Relaxed point defects in Cu2InBSe4 (I-4)

Each is one defect in a periodic cell, named by the atoms that it adds and removes. Nearby atoms may have rearranged, and its site needn't be the most stable one. Unless it was free, the lattice is the bulk crystal's, which may come from another functional.

One interstitial O atom (B6Cu12In6OSe24, charge -2), loosely relaxed in r2SCAN:
49
Lattice="2.7566 -8.2697 -5.4174 2.7566 8.2697 -5.4174 8.2697 -2.7566 5.4174" pbc="T T T"
Se 6.936 -1.245 -9.193
B 8.242 -0.061 -8.072
Cu 5.509 -2.804 -8.028
Se 3.918 4.209 -6.983
Se 9.385 -1.373 -6.899
Se 3.901 -1.273 -6.931
Se 7.125 1.282 -6.919
In 5.551 -5.742 -5.404
Cu 8.281 -2.836 -5.386
Cu 2.85 -2.721 -5.351
In 5.499 0.006 -5.363
Se 4.29 -3.948 -3.914
Se 6.836 -1.659 -3.893
Se 12.425 -1.597 -3.877
Se 4.139 1.626 -3.894
Se 9.729 1.608 -3.882
Se 6.804 3.883 -3.92
Se 9.796 -3.783 -3.829
Se 6.82 -7.247 -3.744
B 5.499 2.733 -2.754
Cu 2.813 -5.486 -2.746
B 5.533 -2.793 -2.708
B 11.079 -2.663 -2.7
Cu 8.269 -0.021 -2.75
Cu 8.212 5.461 -2.712
Cu 8.349 -5.437 -2.583
Cu 2.745 -0.03 -2.612
Se 6.633 1.414 -1.685
Se 4.383 -1.476 -1.59
Se 6.673 -4.08 -1.547
Se 9.903 -1.396 -1.527
Se 1.215 1.345 -1.47
Se 4.392 3.983 -1.485
Se 9.897 4.063 -1.539
Se 9.89 -6.897 -1.391
In 8.289 -8.297 -0.008
Cu 5.539 -5.516 -0.004
In 2.756 -2.717 -0.014
In 8.292 -2.744 0.008
Cu 0.127 -0.086 0.029
Cu 5.472 -0.041 -0.032
Cu 11.021 0.058 -0.016
In 8.211 2.747 -0.015
O 6.827 1.559 1.243
Se 9.608 -4.382 1.546
Se 6.896 -1.257 1.522
Se 9.64 1.199 1.547
B 7.589 0.778 2.011
B 8.278 -5.496 2.711

One interstitial O atom (B6Cu12In6OSe24), loosely relaxed in r2SCAN:
49
Lattice="2.7566 -8.2697 -5.4174 2.7566 8.2697 -5.4174 8.2697 -2.7566 5.4174" pbc="T T T"
Se 6.987 -1.108 -9.358
Cu 5.382 -2.542 -8.212
Se 6.902 -3.919 -7.041
Se 3.85 -1.265 -6.952
Se 9.4 -1.302 -6.978
Se 7.148 1.314 -7.008
Se 3.88 4.163 -6.964
Cu 8.249 -2.756 -5.456
In 5.607 -5.463 -5.43
Cu 2.797 -2.789 -5.422
In 5.524 0.046 -5.427
Se 9.713 -3.93 -3.955
Se 6.912 -7.175 -3.937
Se 4.221 -3.91 -3.87
Se 6.819 -1.632 -3.918
Se 12.336 -1.638 -3.902
Se 4.182 1.61 -3.871
Se 9.729 1.631 -3.94
Se 6.795 3.879 -3.89
B 5.547 -8.252 -2.75
Cu 8.294 -5.532 -2.759
B 11.005 -2.766 -2.751
Cu 8.417 -0.1 -2.842
Cu 2.745 -5.519 -2.736
B 5.53 -2.756 -2.704
Cu 2.752 0.004 -2.721
B 11.039 2.732 -2.705
Cu 8.177 5.452 -2.698
B 5.339 2.941 -2.642
Se 9.933 -6.973 -1.551
Se 6.675 -4.083 -1.566
Se 9.872 -1.484 -1.572
Se 9.872 4.021 -1.551
Se 4.396 -1.449 -1.546
Se 1.192 1.42 -1.465
O 5.834 2.396 -1.484
Se 7.054 0.951 -1.263
In 8.294 -8.271 -0.04
Cu 5.496 -5.501 -0.035
In 2.767 -2.774 -0.038
In 8.291 -2.813 0.014
Cu 11.033 -0.073 -0.031
Cu 11 5.482 -0.035
Cu 5.634 -0.27 0.143
In 8.424 2.676 0.113
Se 9.625 -4.425 1.553
Se 9.685 1.042 1.622
Se 7.043 -1.298 1.699
B 8.337 -0.044 2.783

One interstitial O atom (B6Cu12In6OSe24, charge +2), loosely relaxed in r2SCAN:
49
Lattice="2.7566 -8.2697 -5.4174 2.7566 8.2697 -5.4174 8.2697 -2.7566 5.4174" pbc="T T T"
Se 6.994 -1.111 -9.351
Cu 5.39 -2.566 -8.215
Se 6.92 -3.918 -7.039
Se 3.842 -1.266 -6.971
Se 9.415 -1.295 -6.995
Se 7.152 1.316 -7.017
Se 3.884 4.16 -6.973
Cu 8.269 -2.719 -5.466
In 5.599 -5.463 -5.426
Cu 2.784 -2.758 -5.427
In 5.512 0.054 -5.447
Cu 2.771 2.699 -5.447
Se 9.711 -3.916 -3.958
Se 6.904 -7.175 -3.94
Se 4.206 -3.907 -3.873
Se 6.805 -1.629 -3.936
Se 12.328 -1.638 -3.902
Se 4.18 1.621 -3.856
Se 9.706 1.633 -3.92
Se 6.814 3.866 -3.857
Cu 8.407 -0.129 -2.866
B 5.553 -8.248 -2.757
Cu 8.296 -5.529 -2.772
B 10.997 -2.76 -2.755
Cu 2.746 -5.532 -2.748
B 5.52 -2.758 -2.724
Cu 2.761 0.018 -2.702
B 11.036 2.729 -2.708
Cu 8.224 5.445 -2.683
B 5.35 2.928 -2.622
Se 9.93 -6.96 -1.553
Se 6.669 -4.089 -1.586
Se 4.396 -1.456 -1.558
Se 9.874 -1.482 -1.563
Se 1.188 1.418 -1.46
O 5.833 2.366 -1.465
Se 9.882 4.013 -1.538
Se 7.058 0.938 -1.27
Cu 5.497 -5.494 -0.053
In 8.29 -8.253 -0.031
In 2.776 -2.792 -0.025
In 8.289 -2.828 0.007
Cu 11.002 5.478 -0.019
Cu 5.615 -0.277 0.126
In 8.415 2.673 0.124
Se 9.625 -4.42 1.574
Se 9.684 1.04 1.645
Se 7.036 -1.278 1.692
B 8.33 -0.043 2.798

One interstitial O atom (B6Cu12In6OSe24, charge -1, atomic moments summing to 0.8 μB), loosely relaxed in r2SCAN:
49
Lattice="2.7566 -8.2697 -5.4174 2.7566 8.2697 -5.4174 8.2697 -2.7566 5.4174" pbc="T T T"
Se 6.949 -1.116 -9.335
Cu 5.458 -2.718 -8.206
Se 6.994 -3.974 -6.959
Se 3.963 -1.368 -6.993
Se 7.092 1.359 -6.993
Se 3.799 4.184 -7.012
Se 9.318 -1.267 -6.915
In 5.561 -5.441 -5.408
In 5.432 0.097 -5.416
Cu 2.762 2.63 -5.39
Cu 8.282 -2.788 -5.341
Cu 2.746 -2.64 -5.348
Se 9.827 -4.011 -4.019
Se 12.402 -1.673 -3.994
Se 6.744 -1.631 -3.98
Se 9.647 1.646 -3.964
Se 6.835 4.036 -3.971
Se 4.17 -3.869 -3.866
Se 6.847 -7.099 -3.849
Se 4.264 1.665 -3.817
Cu 8.545 -0.286 -3.052
Cu 2.682 -5.494 -2.772
B 11.164 -2.884 -2.812
Cu 2.706 0.09 -2.832
B 5.478 -8.227 -2.71
Cu 8.32 -5.427 -2.736
B 5.481 -2.718 -2.696
Cu 8.167 5.458 -2.57
B 5.673 3.087 -2.467
Se 10.095 -1.588 -1.71
Se 6.683 -3.971 -1.559
Se 4.283 -1.405 -1.581
O 6.408 2.503 -1.566
Se 9.916 -6.877 -1.462
Se 1.172 1.454 -1.46
Se 9.777 3.934 -1.51
Se 7.38 -0.026 -1.018
In 8.079 2.361 -0.203
Cu 5.505 -5.425 -0.09
In 2.668 -2.744 -0.094
In 8.216 -2.434 -0.055
In 8.275 -8.261 -0.019
Cu 5.434 -0.266 0.244
Se 9.47 -4.279 1.493
Se 9.599 1.092 1.599
Se 6.912 -1.223 1.924
B 8.211 -5.49 2.665
B 8.3 0.045 2.846
Cu 8.261 -2.857 5.306

One interstitial O atom (B6Cu12In6OSe24, charge +1, atomic moments summing to 0.9 μB), loosely relaxed in r2SCAN:
49
Lattice="2.7566 -8.2697 -5.4174 2.7566 8.2697 -5.4174 8.2697 -2.7566 5.4174" pbc="T T T"
Se 6.993 -1.107 -9.357
Cu 5.384 -2.549 -8.218
Se 6.908 -3.917 -7.044
Se 3.846 -1.262 -6.961
Se 9.409 -1.3 -6.987
Se 7.153 1.313 -7.012
Se 3.879 4.157 -6.969
Cu 8.256 -2.739 -5.463
In 5.6 -5.461 -5.429
Cu 2.794 -2.768 -5.423
In 5.522 0.051 -5.437
Cu 2.771 2.69 -5.443
Se 9.708 -3.923 -3.953
Se 6.905 -7.169 -3.942
Se 4.211 -3.912 -3.873
Se 6.809 -1.633 -3.928
Se 12.333 -1.64 -3.899
Se 4.187 1.615 -3.859
Se 9.717 1.624 -3.93
Se 6.802 3.878 -3.873
Cu 8.413 -0.125 -2.859
B 5.553 -8.25 -2.754
Cu 8.29 -5.529 -2.762
B 10.999 -2.763 -2.751
Cu 2.745 -5.528 -2.744
B 5.524 -2.763 -2.715
Cu 2.755 0.01 -2.716
B 11.037 2.724 -2.709
Cu 8.215 5.447 -2.687
B 5.347 2.937 -2.626
Se 6.667 -4.089 -1.572
Se 4.398 -1.453 -1.557
Se 9.875 -1.48 -1.562
Se 9.932 -6.957 -1.548
Se 1.187 1.416 -1.465
O 5.844 2.391 -1.469
Se 9.879 4.016 -1.548
Se 7.057 0.941 -1.272
In 8.295 -8.266 -0.03
Cu 5.493 -5.5 -0.039
In 2.766 -2.78 -0.036
In 8.293 -2.824 0.011
Cu 11 5.48 -0.029
Cu 5.624 -0.272 0.128
In 8.415 2.671 0.116
Se 9.621 -4.423 1.564
Se 9.682 1.043 1.631
Se 7.04 -1.278 1.695
B 8.334 -0.035 2.797

One interstitial O atom (B6Cu12In6OSe24), loosely relaxed in HSE06:
49
Lattice="2.7566 -8.2697 -5.4174 2.7566 8.2697 -5.4174 8.2697 -2.7566 5.4174" pbc="T T T"
Se 7.014 -1.102 -9.357
Cu 5.388 -2.539 -8.197
Se 6.925 -3.968 -7.062
Se 9.401 -1.271 -6.988
Se 7.145 1.293 -7.003
Se 3.88 4.186 -6.966
Se 3.83 -1.249 -6.938
Cu 8.26 -2.768 -5.46
In 5.595 -5.456 -5.446
Cu 2.774 -2.804 -5.399
In 5.524 0.033 -5.438
Se 6.866 -7.145 -3.923
Se 4.245 -3.916 -3.861
Se 9.752 -3.931 -3.95
Se 6.79 -1.637 -3.927
Se 12.303 -1.637 -3.888
Se 4.211 1.609 -3.891
Se 9.763 1.634 -3.943
Se 6.77 3.885 -3.896
Cu 8.396 -0.084 -2.885
B 5.54 -8.246 -2.75
Cu 8.297 -5.521 -2.756
Cu 2.741 -5.523 -2.733
B 5.529 -2.757 -2.711
B 10.999 -2.765 -2.742
Cu 2.76 0.014 -2.708
B 11.041 2.727 -2.709
B 5.355 2.915 -2.667
Cu 8.188 5.447 -2.685
Se 9.931 -6.999 -1.562
Se 6.67 -4.056 -1.569
Se 9.855 -1.495 -1.583
Se 9.882 3.994 -1.554
Se 4.406 -1.47 -1.55
Se 1.178 1.444 -1.466
O 5.871 2.362 -1.519
Se 7.055 0.998 -1.223
In 8.296 -8.276 -0.044
Cu 5.497 -5.498 -0.027
In 2.767 -2.768 -0.043
In 8.295 -2.815 0.007
Cu 11.028 -0.078 -0.037
Cu 10.988 5.487 -0.021
In 8.466 2.681 0.136
Cu 5.59 -0.26 0.173
Se 9.597 -4.41 1.571
Se 9.68 1.03 1.637
Se 7.067 -1.298 1.691
B 8.333 -0.049 2.772

One interstitial O atom (B6Cu12In6OSe24, charge -2), loosely relaxed in HSE06:
49
Lattice="2.7566 -8.2697 -5.4174 2.7566 8.2697 -5.4174 8.2697 -2.7566 5.4174" pbc="T T T"
Se 6.956 -1.246 -9.184
B 8.248 -0.06 -8.079
Cu 5.501 -2.82 -8.015
Se 3.912 4.239 -6.982
Se 9.389 -1.346 -6.906
Se 3.898 -1.243 -6.935
Se 7.133 1.255 -6.922
In 5.56 -5.76 -5.399
Cu 8.272 -2.823 -5.391
Cu 2.842 -2.724 -5.354
In 5.505 0.006 -5.363
Se 4.313 -3.957 -3.918
Se 6.806 -1.659 -3.884
Se 12.397 -1.595 -3.872
Se 4.173 1.623 -3.894
Se 9.76 1.61 -3.885
Se 6.774 3.889 -3.923
Se 9.824 -3.778 -3.842
Se 6.823 -7.238 -3.725
Cu 8.269 -0.011 -2.759
B 5.504 2.733 -2.756
Cu 2.812 -5.488 -2.735
B 5.527 -2.801 -2.713
B 11.075 -2.661 -2.701
Cu 8.22 5.466 -2.714
Cu 8.366 -5.431 -2.568
Cu 2.739 -0.018 -2.611
Se 6.637 1.443 -1.68
Se 4.381 -1.5 -1.6
Se 6.667 -4.057 -1.544
Se 9.897 -1.416 -1.535
Se 1.199 1.373 -1.478
Se 4.394 3.95 -1.482
Se 9.89 4.041 -1.544
Se 9.907 -6.934 -1.404
In 8.293 -8.296 -0.01
Cu 5.534 -5.52 0.003
In 2.75 -2.708 -0.016
In 8.286 -2.742 0.006
Cu 0.115 -0.08 0.026
Cu 5.468 -0.051 -0.028
Cu 11.022 0.047 -0.016
In 8.215 2.736 0.001
O 6.832 1.564 1.239
Se 9.575 -4.379 1.543
Se 6.931 -1.244 1.532
Se 9.617 1.182 1.548
B 7.589 0.78 2.002
B 8.273 -5.494 2.708

One interstitial O atom (B6Cu12In6OSe24, charge -1, atomic moments summing to 0.9 μB), loosely relaxed in HSE06:
49
Lattice="2.7566 -8.2697 -5.4174 2.7566 8.2697 -5.4174 8.2697 -2.7566 5.4174" pbc="T T T"
Se 6.928 -1.226 -9.158
B 8.223 -0.046 -8.054
Cu 5.477 -2.837 -8.005
Se 3.924 4.277 -6.97
Se 3.884 -1.259 -6.943
Se 9.362 -1.334 -6.883
Se 7.115 1.272 -6.908
In 5.502 -5.696 -5.362
Cu 8.273 -2.851 -5.388
Cu 2.824 -2.759 -5.384
In 5.478 0.01 -5.371
Cu 8.263 2.754 -5.393
Cu 2.857 8.197 -5.381
Se 6.812 -1.644 -3.898
Se 12.365 -1.608 -3.879
Se 4.136 1.621 -3.897
Se 9.789 1.635 -3.908
Se 6.734 3.906 -3.936
Se 4.287 -3.891 -3.846
Se 9.788 -3.861 -3.84
Se 6.78 -7.224 -3.734
Cu 8.321 -0.018 -2.83
B 5.451 2.756 -2.783
Cu 2.782 -5.493 -2.719
B 5.552 -2.734 -2.675
B 11.055 -2.705 -2.715
Cu 8.145 5.424 -2.65
Cu 8.271 -5.443 -2.567
Cu 2.756 -0.011 -2.557
Se 6.691 1.489 -1.781
Se 9.901 -1.421 -1.565
Se 9.871 -6.919 -1.497
Se 6.639 -4.031 -1.508
Se 4.472 -1.391 -1.484
Se 1.19 1.384 -1.457
Se 4.37 3.95 -1.477
Se 9.89 4.055 -1.545
In 8.302 -8.288 -0.032
In 8.347 -2.777 -0.017
In 2.735 -2.645 0.003
Cu 5.766 0.071 -0.013
Cu 11.018 0.056 -0.042
In 8.249 2.732 -0.007
O 6.815 1.341 1.078
Se 9.589 1.149 1.549
Se 9.617 -4.372 1.565
Se 6.95 -1.349 1.599
B 7.586 0.651 1.965
B 8.282 -5.478 2.706

One interstitial O atom (B6Cu12In6OSe24, charge +2), loosely relaxed in HSE06:
49
Lattice="2.7566 -8.2697 -5.4174 2.7566 8.2697 -5.4174 8.2697 -2.7566 5.4174" pbc="T T T"
Se 7.015 -1.114 -9.35
Cu 5.391 -2.566 -8.194
Se 6.929 -3.967 -7.064
Se 9.405 -1.261 -6.998
Se 3.818 -1.242 -6.965
Se 7.154 1.295 -7.012
Se 3.884 4.183 -6.974
Cu 8.277 -2.733 -5.475
In 5.511 0.044 -5.461
In 5.579 -5.461 -5.434
Cu 2.773 -2.769 -5.418
Se 9.741 -3.917 -3.958
Se 6.86 -7.156 -3.932
Se 4.233 -3.901 -3.874
Se 6.788 -1.627 -3.94
Se 12.304 -1.635 -3.897
Se 4.208 1.618 -3.867
Se 9.75 1.637 -3.92
Se 6.786 3.877 -3.86
Cu 8.397 -0.098 -2.889
B 5.543 -8.246 -2.763
Cu 2.751 -5.526 -2.759
Cu 8.288 -5.516 -2.769
B 10.993 -2.756 -2.76
B 5.527 -2.76 -2.736
Cu 2.773 0.018 -2.694
B 11.044 2.731 -2.709
Cu 8.214 5.449 -2.667
B 5.364 2.905 -2.641
Se 9.923 -6.982 -1.566
Se 6.656 -4.064 -1.579
Se 4.409 -1.481 -1.563
Se 9.864 -1.493 -1.573
Se 9.888 3.999 -1.551
Se 1.179 1.428 -1.469
O 5.866 2.339 -1.491
Se 7.055 0.972 -1.217
In 8.3 -8.256 -0.032
Cu 5.502 -5.495 -0.039
In 2.774 -2.79 -0.032
In 8.296 -2.833 -0.005
Cu 11.036 -0.061 -0.031
Cu 10.998 5.478 -0.011
In 8.453 2.679 0.146
Cu 5.575 -0.283 0.152
Se 9.604 -4.408 1.582
Se 7.057 -1.28 1.694
Se 9.674 1.029 1.671
B 8.324 -0.053 2.801

One interstitial O atom (B6Cu12In6OSe24, charge +1, atomic moments summing to 0.9 μB), loosely relaxed in HSE06:
49
Lattice="2.7566 -8.2697 -5.4174 2.7566 8.2697 -5.4174 8.2697 -2.7566 5.4174" pbc="T T T"
Se 7.016 -1.106 -9.353
Cu 5.404 -2.558 -8.195
Se 6.927 -3.986 -7.061
Se 3.832 -1.252 -6.957
Se 9.411 -1.266 -7.006
Se 7.153 1.295 -7.006
Se 3.867 4.192 -6.962
Cu 8.273 -2.751 -5.483
In 5.524 0.036 -5.453
In 5.574 -5.461 -5.434
Cu 2.783 -2.785 -5.403
Se 9.742 -3.922 -3.953
Se 6.864 -7.144 -3.933
Se 4.239 -3.91 -3.86
Se 6.792 -1.635 -3.942
Se 12.303 -1.637 -3.888
Se 4.218 1.607 -3.885
Se 9.75 1.63 -3.937
Se 6.774 3.886 -3.87
Cu 8.394 -0.1 -2.888
B 5.543 -8.24 -2.759
Cu 8.291 -5.517 -2.759
Cu 2.739 -5.521 -2.739
B 5.532 -2.758 -2.722
B 10.996 -2.763 -2.746
Cu 2.76 0.019 -2.705
B 11.038 2.725 -2.721
B 5.359 2.895 -2.652
Cu 8.22 5.454 -2.686
Se 9.929 -6.98 -1.555
Se 6.66 -4.061 -1.573
Se 4.405 -1.47 -1.563
Se 9.859 -1.493 -1.574
Se 9.878 4.001 -1.566
Se 1.169 1.437 -1.466
O 5.878 2.342 -1.503
Se 7.062 0.978 -1.215
In 8.297 -8.268 -0.032
Cu 5.494 -5.492 -0.027
In 2.77 -2.775 -0.04
In 8.299 -2.83 0
Cu 11.033 -0.071 -0.028
Cu 10.988 5.48 -0.015
Cu 5.579 -0.275 0.155
In 8.459 2.688 0.15
Se 9.598 -4.411 1.572
Se 7.065 -1.271 1.69
Se 9.673 1.03 1.654
B 8.325 -0.037 2.801
